Relaxed structures: amorphous Sb5Te82Se13

A learned potential made each cell by melting and quenching, and DFT then relaxed it at 0 K.

A cell of the glass, with its volume free (Sb4Se13Te80), relaxed in r2SCAN+rVV10:
97
Lattice="15.0564 0 0 0 15.0564 0 0 0 15.0564" pbc="T T T"
Te 5.214 1.377 0.151
Te 1.45 6.835 0.25
Te 5.421 11.792 0.54
Te 4.19 7.399 0.63
Se 11.674 6.621 0.801
Te 1.148 2.481 1.101
Se 13.135 9.703 1.092
Te 3.488 14.381 1.079
Te 7.732 8.064 1.211
Sb 9.41 12.283 1.203
Se 4.677 5.014 1.44
Te 9.834 4.884 1.737
Se 11.708 13.379 1.813
Te 0.433 9.617 1.996
Te 0.741 12.523 2.581
Te 14.806 0.393 2.724
Te 11.506 8.273 2.737
Te 7.963 2.582 2.854
Te 12.48 3.124 2.908
Se 8.32 14.016 2.873
Te 14.485 5.159 3.015
Te 3.692 9.699 3.143
Te 2.797 3.453 3.162
Te 7.424 9.426 3.604
Te 4.548 15.003 3.65
Te 9.424 6.163 4.07
Te 6.269 12.891 4.082
Te 10.12 1.138 4.187
Te 2.297 7.59 4.268
Te 9.624 10.928 4.452
Te 4.609 6.107 4.636
Te 13.327 6.772 4.846
Te 12.857 14.423 4.836
Te 6.254 3.147 4.981
Te 1.625 1.613 5.071
Te 11.227 3.575 5.295
Te 1.136 12.562 5.332
Te 3.698 11.319 5.438
Te 13.716 10.623 5.813
Te 11.15 9.368 6.278
Se 14.121 0.542 6.725
Te 14.428 4.417 6.652
Te 7.156 14.687 6.802
Te 10.42 13.449 6.87
Te 7.923 4.055 6.982
Te 3.108 2.712 7.226
Te 4.717 6.994 7.305
Te 7.39 7.719 7.342
Te 7.05 10.464 7.281
Te 4.337 14.631 7.407
Te 1.831 5.238 7.561
Se 11.05 6.065 7.88
Te 2.711 9.979 8.291
Te 7.951 1.583 8.636
Te 13.822 11.57 8.618
Te 1.497 12.419 8.69
Te 10.588 11.456 8.812
Sb 12.622 14.7 8.753
Te 11.334 2.242 9.015
Se 12.23 7.756 9.029
Te 13.841 3.397 9.286
Se 14.554 7.367 9.337
Te 9.653 4.984 9.879
Te 4.546 0.293 10.044
Te 6.522 10.924 10.034
Te 5.251 4.415 10.449
Te 8.008 14.061 10.48
Se 14.669 14.951 10.532
Te 8.51 7.474 10.585
Te 5.306 8.472 10.736
Te 2.494 8.901 10.918
Te 10.755 13.289 10.994
Te 1.447 4.385 11.409
Te 4.133 12.913 11.446
Te 13.865 12.533 11.523
Te 7.47 3.087 11.56
Sb 14.173 5.995 11.554
Te 12.778 9.722 11.745
Te 14.335 1.831 12.671
Te 4.875 5.938 12.751
Se 4.044 2.075 13.093
Te 11.492 4.323 13.149
Te 6.931 13.267 13.074
Te 2.233 14.244 13.139
Te 9.642 7.469 13.164
Te 14.841 8.29 13.243
Te 10.499 10.093 13.337
Te 3.673 10.46 13.611
Sb 2.746 4.321 14.001
Te 9.663 2.406 14.093
Te 7.458 4.27 14.105
Te 1.315 11.761 14.175
Te 12.469 0.463 14.265
Te 7.274 10.025 14.309
Se 9.184 13.94 14.282
Se 13.635 3.8 14.479
Te 12.979 12.794 14.639

A cell of the glass, with its volume free (Sb6Se13Te83), relaxed in r2SCAN+rVV10:
102
Lattice="15.4398 0 0 0 15.4398 0 0 0 15.4398" pbc="T T T"
Te 13.317 1.498 0.014
Te 8.886 3.404 0.273
Se 9.528 8.113 0.311
Te 2.186 9.93 0.257
Te 5.906 12.921 0.798
Te 1.912 0.334 0.989
Te 9.77 0.932 1.061
Te 15.044 10.657 1.256
Te 13.734 5.444 1.414
Te 6.078 10.036 1.611
Te 9.049 10.591 1.73
Te 14.254 14.804 1.741
Sb 10.172 6.349 2.163
Te 11.95 11.039 2.191
Te 8.264 13.285 2.248
Te 2.728 7.107 2.588
Te 11.763 13.767 2.73
Te 5.796 0.436 2.882
Se 14.985 3.823 2.997
Te 12.654 7.399 3.13
Te 2.951 3.587 3.178
Te 0.503 12.605 3.223
Te 11.309 1.69 3.285
Te 5.75 3.095 3.5
Te 1.894 1.118 3.7
Te 0.492 8.235 3.924
Se 8.481 6.849 4.026
Te 3.762 12.539 4.251
Te 4.183 6.287 4.75
Te 9.024 2.189 4.909
Te 6.424 12.089 5.122
Te 5.361 8.796 5.226
Te 8.772 9.115 5.243
Se 11.358 9.261 5.34
Te 14.525 11.67 5.42
Sb 14.346 4.191 5.49
Te 11.627 5.07 5.47
Te 13.719 0.92 5.615
Te 6.218 14.962 5.929
Te 9.131 14.769 5.952
Te 0.174 6.688 6.167
Te 2.666 11.034 6.344
Te 12.378 13.963 6.311
Se 6.669 2.092 6.779
Te 2.217 1.725 6.929
Te 9.091 12.017 7.099
Se 7.012 5.831 7.191
Te 10.683 3.143 7.295
Te 1.137 13.202 7.282
Sb 12.182 7.849 7.474
Sb 6.175 8.233 7.922
Te 3.119 4.105 8.034
Te 15.175 0.941 8.076
Se 13.341 10.197 8.12
Te 5.241 11.483 8.058
Te 8.053 1.086 8.727
Te 3.493 7.542 8.702
Se 9.847 8.221 8.671
Te 0.199 9.281 8.817
Te 14.979 4.638 8.918
Te 3.447 14.197 8.872
Te 12.479 14.249 9.085
Sb 8.633 5.72 9.194
Se 7.659 11.994 9.297
Te 12.282 4.363 9.53
Te 4.359 2.848 10.242
Te 10.953 11.294 10.34
Te 3.435 11.418 10.304
Te 14.94 7.12 10.408
Te 7.146 3.039 10.517
Te 1.761 0.136 10.651
Se 6.848 6.937 10.671
Te 3.643 8.666 11.19
Te 0.152 13.375 11.19
Te 10.174 14.466 11.17
Te 10.611 8.689 11.418
Te 6.119 14.556 11.537
Te 12.959 2.062 11.552
Te 10.229 1.769 11.884
Te 2.037 4.241 11.892
Te 6.134 11.842 12.082
Te 9.912 5.416 12.289
Te 12.837 11.633 12.404
Te 14.971 9.483 12.555
Sb 7.958 7.377 13.07
Te 15.072 5.015 13.197
Te 4.283 0.044 13.327
Se 13.31 0.083 13.346
Se 8.378 11.6 13.574
Te 0.492 13.586 13.943
Te 9.492 13.804 13.913
Te 11.232 9.893 14.135
Te 3.38 3.607 14.22
Se 6.714 5.337 14.209
Te 2.9 12.264 14.248
Te 1.027 7.326 14.26
Te 5.307 9.219 14.573
Te 11.13 4.73 14.673
Te 4.392 6.36 14.768
Te 13.725 8.397 14.81
Te 0.654 2.517 15.155
Te 6.239 0.44 15.411

A cell of the glass, with its volume free (Sb4Se13Te81), relaxed in r2SCAN+rVV10:
98
Lattice="15.1584 0 0 0 15.1584 0 0 0 15.1584" pbc="T T T"
Te 0.202 10.314 0.118
Se 6.761 4.338 0.32
Te 3.292 2.445 0.411
Te 5.047 15.116 0.512
Se 3.722 8.039 0.754
Sb 8.612 13.28 0.762
Te 9.002 9.806 1.074
Te 8.653 0.917 1.215
Te 2.147 12.188 1.211
Te 11.415 12.916 1.323
Te 14.848 4.103 1.421
Te 14.801 14.964 1.7
Te 12.237 0.973 1.832
Te 10.48 5.541 1.888
Te 4.842 10.02 1.899
Te 12.512 7.649 2.079
Te 1.63 7.451 2.431
Te 7.125 8.338 2.396
Sb 5.865 3.181 2.493
Se 0.466 9.745 2.639
Te 7.313 12.342 3.093
Te 1.641 1.953 3.438
Te 4.453 5.447 3.401
Se 8.31 3.535 3.508
Te 14.427 5.864 3.5
Te 14.422 13.027 3.674
Te 12.151 2.878 3.825
Te 11.085 10.859 3.792
Te 3.161 14.802 3.872
Se 8.262 5.755 4.558
Te 7 14.62 4.629
Te 2.96 3.869 5.133
Te 9.844 15.114 5.13
Se 7.952 8.647 5.489
Te 1.448 13.395 5.504
Te 12.834 0.964 5.733
Te 13.529 8.112 5.831
Te 10.282 12.548 5.94
Te 1.076 8.757 5.964
Te 10.478 9.066 5.954
Te 10.292 5.429 6.082
Te 6.005 11.944 6.276
Sb 14.583 3.7 6.854
Te 6.507 3.826 6.938
Te 4.634 9.513 7.004
Te 13.851 11.736 6.99
Te 9.17 3.153 7.445
Te 5.188 0.815 7.5
Te 1.41 1.85 7.744
Te 4.07 13.377 7.742
Te 7.077 8.189 8.036
Te 3.333 5.846 8.123
Se 13.373 13.969 8.145
Te 12.94 6.667 8.344
Te 0.791 10.187 8.334
Te 12.421 2.628 8.354
Se 0.124 5.647 8.448
Te 8.204 11.03 8.627
Se 9.563 7.314 8.967
Te 11.912 10.283 9.243
Se 8.958 13.594 9.201
Te 5.968 5.06 9.394
Te 3.021 8.254 9.525
Te 0.157 14.752 9.883
Te 2.326 3.182 10.079
Te 5.539 11.182 10.148
Te 5.612 1.305 10.178
Te 8.395 1.267 10.34
Te 8.705 4.356 10.258
Sb 11.357 13.196 10.373
Te 12.306 4.514 10.643
Te 9.364 9.267 10.705
Se 11.475 0.742 10.936
Te 6.444 8.606 11.258
Se 3.01 11.159 11.269
Te 12.779 9.32 11.703
Te 0.056 10.801 11.726
Te 1.943 1.106 11.92
Te 1.614 7.533 11.945
Te 6.583 13.013 11.961
Te 14.202 13.379 12.136
Te 14.592 4.465 12.388
Te 3.844 5.309 12.507
Te 7.734 5.946 12.54
Te 9.85 12.165 12.641
Te 3.411 9.459 13.235
Te 14.683 1.907 13.312
Te 10.257 6.892 13.257
Te 11.117 0.881 13.404
Te 8.275 1 13.512
Te 5.289 3.184 13.667
Se 7.678 9.561 13.965
Te 11.91 11.176 14.231
Te 5.798 11.452 14.219
Te 3.357 13.5 14.216
Te 11.216 4.662 14.591
Te 1.838 5.027 14.805
Te 13.672 7.583 14.805

A cell of the glass, with its volume free (Sb6Se13Te83), relaxed in r2SCAN+rVV10:
102
Lattice="15.3997 0 0 0 15.3997 0 0 0 15.3997" pbc="T T T"
Te 2.372 6.902 0.032
Te 14.808 8.048 0.333
Te 2.237 10.383 0.41
Te 8.69 13.107 0.479
Te 12.491 9.702 0.822
Te 2.963 4.263 0.889
Te 9.631 0.943 0.963
Te 0.15 11.943 1.117
Te 6.642 3.916 1.267
Te 5.601 10.961 1.253
Te 9.415 3.693 1.544
Te 2.003 14.236 1.519
Te 6.213 0.096 2.13
Te 12.665 4.435 2.198
Sb 13.23 1.643 2.279
Te 3.654 1.213 2.433
Te 2.473 7.759 2.83
Te 5.763 8.636 2.775
Te 10.033 12.435 2.801
Se 13.362 13.917 2.802
Te 9.747 6.795 2.937
Te 8.522 9.237 2.996
Te 3.028 5.086 3.545
Se 0.018 1.901 3.679
Te 3.601 12.727 3.796
Te 14.197 7.62 3.866
Sb 0.257 14.747 4.102
Te 13.891 10.316 4.162
Se 1.35 11.431 4.209
Se 11.539 1.562 4.277
Sb 6.436 5.354 4.401
Te 7.878 12.279 4.586
Se 6.445 2.802 4.654
Te 7.343 14.989 4.692
Sb 11.926 14.441 4.91
Se 9.012 5.723 5.16
Te 3.163 15.281 5.337
Te 12.432 5.373 5.881
Se 2.858 2.672 6.025
Te 2.587 7.758 5.951
Te 0.094 6.429 6.149
Te 5.02 10.537 6.308
Se 14.086 14.54 6.387
Te 10.759 8.782 6.46
Sb 1.777 10.524 6.693
Se 5.353 5.514 6.804
Te 14.314 10.255 7.029
Sb 5.33 2.938 7.108
Te 13.011 2.968 7.38
Te 7.989 8.15 7.394
Se 4.974 12.701 7.749
Te 2.606 13.707 7.725
Te 9.923 0.333 7.933
Te 1.384 3.743 8.013
Te 8.448 3.984 8.007
Te 10.975 11.016 8.059
Te 11.878 6.821 8.275
Te 7.799 14.156 8.616
Te 5.325 8.957 8.708
Te 13.125 0.015 8.885
Te 8.046 10.347 9.136
Te 0.426 15.251 9.573
Te 3.635 3.818 9.803
Te 12.949 4.194 9.839
Te 9.736 2.389 9.914
Te 7.341 5.799 9.904
Te 2.156 9.723 9.914
Te 0.103 5.706 9.995
Te 14.535 9.494 10.029
Te 2.893 7.038 10.209
Te 15.136 12.419 10.296
Te 3.88 0.824 10.513
Te 6.698 1.414 10.532
Te 11.626 9.132 10.615
Te 11.158 12.788 10.974
Te 8.315 13.033 11.235
Te 4.929 13.441 11.35
Te 11.745 0.043 11.58
Te 5.636 7.815 11.589
Te 8.454 8.777 11.597
Te 6.243 3.898 11.71
Te 0.33 2.183 11.784
Te 9.934 4.884 12.106
Te 12.38 7.109 12.504
Te 0.465 4.879 12.689
Te 14.92 8.286 12.925
Te 2.36 10.351 12.897
Te 0.492 12.497 12.971
Te 2.317 0.889 13.228
Te 11.61 3.136 13.572
Te 13.894 15.142 13.716
Te 8.562 1.039 13.823
Te 12.1 11.21 13.898
Te 8.711 10.923 14.024
Te 4.92 13.986 14.049
Te 8.954 6.66 14.167
Se 6.136 10.176 14.31
Te 5.852 1.2 14.455
Te 6.396 6.011 14.754
Te 13.555 4.609 14.879
Se 12.132 13.592 14.878
Se 0.594 0.626 15.391

A cell of the glass, with its volume free (Sb4Se13Te81), relaxed in r2SCAN+rVV10:
98
Lattice="15.1767 0 0 0 15.1767 0 0 0 15.1767" pbc="T T T"
Te 7.395 13.394 0.031
Te 11.456 14.5 0.014
Te 1.675 3.646 0.194
Te 9.495 2.634 0.436
Se 14.167 13.419 0.667
Te 4.844 6.605 1.006
Te 6.745 2.94 1.146
Te 4.86 0.336 1.161
Te 7.184 8.105 1.18
Te 10.302 5.213 1.282
Te 3.055 13.172 1.269
Te 5.362 11.138 1.439
Te 0.547 0.131 1.535
Se 1.058 5.463 2.257
Te 13.731 2.371 2.449
Te 13.694 11.195 2.416
Te 1.431 9.847 2.516
Te 3.11 2.066 2.637
Te 10.785 11.612 2.824
Te 8.443 13.955 2.975
Te 12.341 4.999 3.13
Te 4.213 6.508 3.716
Te 8.375 7.431 3.695
Te 6.813 11.785 3.683
Te 12.56 8.796 3.835
Te 12.537 0.478 4.099
Te 6.584 0.655 4.098
Se 2.831 13.562 4.141
Te 0.833 3.767 4.165
Sb 0.081 14.231 4.211
Te 15.092 7.864 4.595
Te 6.053 8.273 4.949
Te 2.802 10.452 4.872
Sb 3.421 0.732 5.19
Te 9.565 2.527 5.342
Te 7.179 4.011 5.411
Te 11.168 12.732 5.356
Se 0.811 1.042 5.734
Te 11.499 4.457 5.835
Te 3.318 3.868 6.097
Te 15.134 10.907 6.252
Te 7.586 14.544 6.387
Te 14.457 5.991 6.589
Te 2.993 8.131 6.556
Te 12.111 10.328 6.554
Te 9.578 7.405 6.695
Te 8.213 9.81 7.087
Te 5.449 11.869 7.445
Te 7.699 5.512 7.633
Te 15.155 13.213 7.782
Te 13.609 2.55 8.12
Te 3.755 14.364 8.056
Te 6.157 0.874 8.257
Te 13.847 8.065 8.424
Te 2.52 4.01 8.734
Te 2.163 9.836 8.662
Te 8.93 2.304 8.822
Te 11.718 12.013 8.928
Te 10.555 0.008 9.01
Se 3.708 6.297 9.13
Te 11.748 4.344 9.266
Te 4.652 10.582 9.687
Te 8.918 12.942 9.68
Te 7.828 9.344 9.935
Te 0.066 1.983 10.235
Te 10.328 8.196 10.439
Te 0.642 12.268 10.367
Te 13.29 6.294 10.544
Te 5.34 3.051 10.649
Te 1.934 7.34 10.702
Te 3.223 14.032 10.734
Te 13.321 10.541 10.775
Te 6.472 14.08 10.948
Te 9.08 5.749 11.109
Te 13.777 14.949 11.28
Te 7.98 2.693 11.499
Te 11.64 1.434 11.884
Se 2.065 5.052 12.014
Se 14.739 8.544 12.394
Se 4.585 8.267 12.468
Te 9.859 11.721 12.667
Te 6.277 12.137 12.894
Sb 4.664 1.445 13.048
Te 7.065 8.896 13.034
Te 12.382 12.703 13.2
Se 2.167 1.81 13.262
Te 1.573 10.98 13.336
Se 13.217 4.965 13.541
Te 8.298 6.463 13.728
Se 2.835 13.158 13.749
Sb 0.532 5.796 13.943
Se 5.799 3.635 14.026
Se 9.071 15.058 14.079
Te 12.72 2.488 14.228
Te 3.219 8.958 14.581
Te 11.49 8.13 14.788
Te 14.011 9.383 14.787
Te 9.832 10.317 15.126

A cell of the glass, with its volume free (Sb6Se13Te83), relaxed in r2SCAN+rVV10:
102
Lattice="15.4429 0 0 0 15.4429 0 0 0 15.4429" pbc="T T T"
Te 10.411 0.356 0.146
Te 13.15 3.973 0.076
Te 13.187 8.449 0.322
Te 14.686 13.374 0.299
Te 3.685 12.476 0.459
Te 2.771 15.097 0.677
Te 11.64 10.696 0.996
Te 8.609 4.411 1.127
Te 15.382 5.182 1.146
Se 12.556 1.008 1.521
Te 6.489 0.777 1.861
Te 3.101 6.95 1.963
Te 1.918 9.545 2.011
Te 5.246 9.706 2.048
Te 9.493 8.262 2.34
Te 5.61 12.459 2.455
Te 14.811 8.493 2.78
Te 4.043 0.086 3.134
Te 4.246 4.03 3.066
Te 8.75 11.604 3.134
Sb 12.446 14.539 3.393
Se 10.858 4.309 3.487
Se 7.735 6.776 3.583
Sb 10.025 1.797 3.725
Te 1.141 12.689 3.664
Te 15.213 15.092 3.766
Te 13.885 4.66 4.031
Te 13.251 10.618 4.063
Te 2.063 2.92 4.383
Te 8.49 14.106 4.469
Se 0.828 5.069 5.034
Te 2.851 7.84 4.96
Te 5.134 9.527 5.009
Se 11.936 0.867 5.272
Te 5.768 4.611 5.326
Sb 9.24 5.421 5.271
Se 8.224 2.32 5.478
Se 11.7 12.533 5.515
Te 11.151 7.512 5.562
Te 8.313 10.199 5.661
Te 6.127 15.425 5.889
Se 4.555 13.381 6.072
Te 1.31 11.803 6.246
Te 13.012 5.723 6.493
Te 14.478 10.017 6.492
Te 3.726 5.89 6.775
Sb 9.229 12.62 6.974
Te 0.297 14.929 7.113
Te 15.062 2.215 7.345
Te 4.291 1.727 7.506
Te 10.686 3.233 7.714
Se 4.924 9.606 7.841
Sb 13.053 12.668 7.814
Se 7.743 6.805 8.082
Te 1.323 7.455 8.262
Te 11.186 14.906 8.321
Te 7.368 9.431 8.52
Te 8.372 1.784 8.636
Sb 4.703 12.675 8.578
Te 1.777 3.388 8.941
Te 11.902 8.607 8.993
Se 7.253 12.577 8.998
Te 10.995 11.188 9.275
Te 5.943 3.532 9.574
Te 0.364 10.186 9.563
Te 0.061 5.471 9.673
Te 4.265 15.382 9.651
Te 0.883 14.478 9.924
Te 12.039 3.595 10.055
Te 9.271 6.408 10.103
Te 4.192 7.312 10.082
Te 13.844 1.402 10.164
Te 14.504 12.527 10.716
Te 10.385 14.525 10.957
Te 3.748 4.747 11.078
Te 8.991 1.842 11.348
Te 13.466 8.851 11.421
Te 7.708 4.548 11.636
Te 2.179 9.728 11.902
Te 6.004 8.264 11.991
Te 6.416 14.902 12.043
Te 4.453 12.934 12.153
Te 12.786 0.079 12.51
Te 0.774 3.097 12.932
Se 10.944 5.982 12.924
Te 13.393 5.024 12.976
Te 9.198 11.795 13.012
Te 2.123 14.685 12.955
Te 11.271 8.531 13.151
Te 0.115 9.108 13.822
Te 0.89 12.035 13.816
Te 4.208 8.954 14.013
Te 15.213 0.715 14.166
Te 7.945 13.979 14.21
Te 12.279 12.612 14.5
Te 9.919 2.881 14.614
Se 3.15 6.73 14.667
Te 7.48 10.434 14.833
Te 5.709 1.945 14.982
Te 8.371 7.877 15.25
Te 1.962 3.621 15.36
Te 6.077 4.688 15.417
